Relaxed point defects in Cs8Zr2Hf2Ti11GeO35Te (P1)

Each is one defect in a periodic cell, named by the atoms that it adds and removes. Nearby atoms may have rearranged, and its site needn't be the most stable one. Unless it was free, the lattice is the bulk crystal's, which may come from another functional.

One Ti vacancy (Cs16Ge2Hf4O70Te2Ti21Zr4), relaxed in r2SCAN:
119
Lattice="-3.917 6.4347 10.9498 7.6436 13.0524 10.9255 -11.3664 19.657 10.9698" pbc="T T T"
O -2.752 4.957 3.512
Cs 0.184 3.956 4.511
Zr -3.241 6.23 5.106
Cs 0.208 8.387 5.958
O -1.74 5.793 6.33
O -4.114 7.54 6.41
O 3.413 7.654 6.546
O -5.029 9.932 7.819
Ti -3.889 8.493 7.935
Ti -4.948 11.765 7.886
O -2.199 9.272 8.01
O 2.235 9.815 8.091
Ti -1.672 11.059 8.107
O -3.183 12.153 8.129
O 1.719 12.57 9.338
O -4.307 7.634 9.419
O -5.725 12.364 9.409
O -8.008 14.218 9.457
O -0.733 14.073 9.644
O -0.795 11.175 9.659
Cs 0.036 8.149 10.09
Cs -3.666 14.839 10.07
Hf 0.212 12.602 10.799
Cs -3.7 10.349 11.31
Cs -7.579 16.943 11.403
O 6.016 12.919 11.771
Cs -0.017 16.906 11.851
O -2.959 17.558 11.946
O 1.02 11.086 11.953
O -6.735 13.629 11.989
O 1.296 13.947 11.974
O -10.257 20.523 11.991
O -1.408 12.75 12.12
O -5.185 19.26 12.189
O -5.085 15.751 13.038
Ti 4.383 16.765 13.234
O -4.066 13.018 13.329
Ti -5.614 14.027 13.333
O 5.673 15.465 13.3
Ti -9.176 20.857 13.348
Ti -3.486 16.667 13.383
O -7.712 19.747 13.363
Ti -2.258 13.454 13.508
Ti 2.165 14.15 13.522
O -2.224 15.308 13.529
O 3.734 13.152 13.579
O 2.761 15.918 13.569
O -0.487 19.282 13.587
Ti -5.913 20.102 13.575
O -10.382 17.837 14.814
O -3.437 17.518 14.949
O 1.134 13.808 14.953
O -6.352 14.149 14.98
O -2.737 20.429 15.002
O -9.924 20.874 14.992
O -1.699 12.844 15.088
O -5.479 19.55 15.226
Cs -0.406 16.743 15.491
Cs -7.534 16.968 15.462
Cs -3.889 23.107 15.619
O 2.516 18.363 15.894
Zr -10.892 19.374 15.959
Cs 0.593 20.454 16.16
Hf -7.408 25.756 16.234
Hf -3.693 19.171 16.253
Te 2.87 16.746 16.913
Cs -7.389 21.422 16.949
O -1.941 18.668 17.29
O -9.33 19.062 17.34
Te -0.57 23.646 17.349
O -11.828 20.607 17.406
O -5.741 25.351 17.426
O -8.446 24.441 17.496
O -4.627 17.813 17.61
O -4.031 20.707 17.66
Ti -1.51 18.093 18.914
Ti -11.587 21.549 18.893
O -9.916 22.345 18.889
O -12.811 22.929 18.889
Ti -12.671 24.755 18.941
O 0.347 18.366 18.989
Ti -9.37 24.12 18.998
Ti -5.283 24.679 19.013
Ge 1.728 17.278 19.149
O -5.394 22.828 19.061
O -3.444 25.055 19.088
O -10.905 25.178 19.108
Ti -7.93 28.063 19.142
Ti -4.097 21.521 19.259
O -0.556 24.293 19.296
O -6.319 28.88 19.577
O -2.649 22.509 19.979
Ge -2.191 24.196 19.955
O -13.478 25.45 20.35
O -5.929 25.484 20.44
O -8.462 24.2 20.505
O -8.419 27.05 20.516
O -4.723 30.934 20.48
Cs 0.197 21.154 20.698
Cs -3.635 27.667 21.325
Zr 0.221 25.568 21.396
O -1.821 24.985 21.456
Zr -3.593 32.21 21.639
Hf -7.522 25.635 21.783
O 0.571 23.836 22.513
Cs -7.239 29.987 22.53
O -3.03 30.623 22.742
O -6.475 26.98 22.858
O -12.538 29.025 24.034
Ti -10.876 29.792 24.334
Ti -5.847 33.266 24.297
O -9.675 28.387 24.427
O -1.733 28.682 24.353
Ti -3.098 29.703 24.353
Ti -5.547 26.995 24.465
O -4.677 28.673 24.547
O -4.973 32.655 25.717
O -10.804 30.601 25.923
Cs -7.047 33.19 27.713
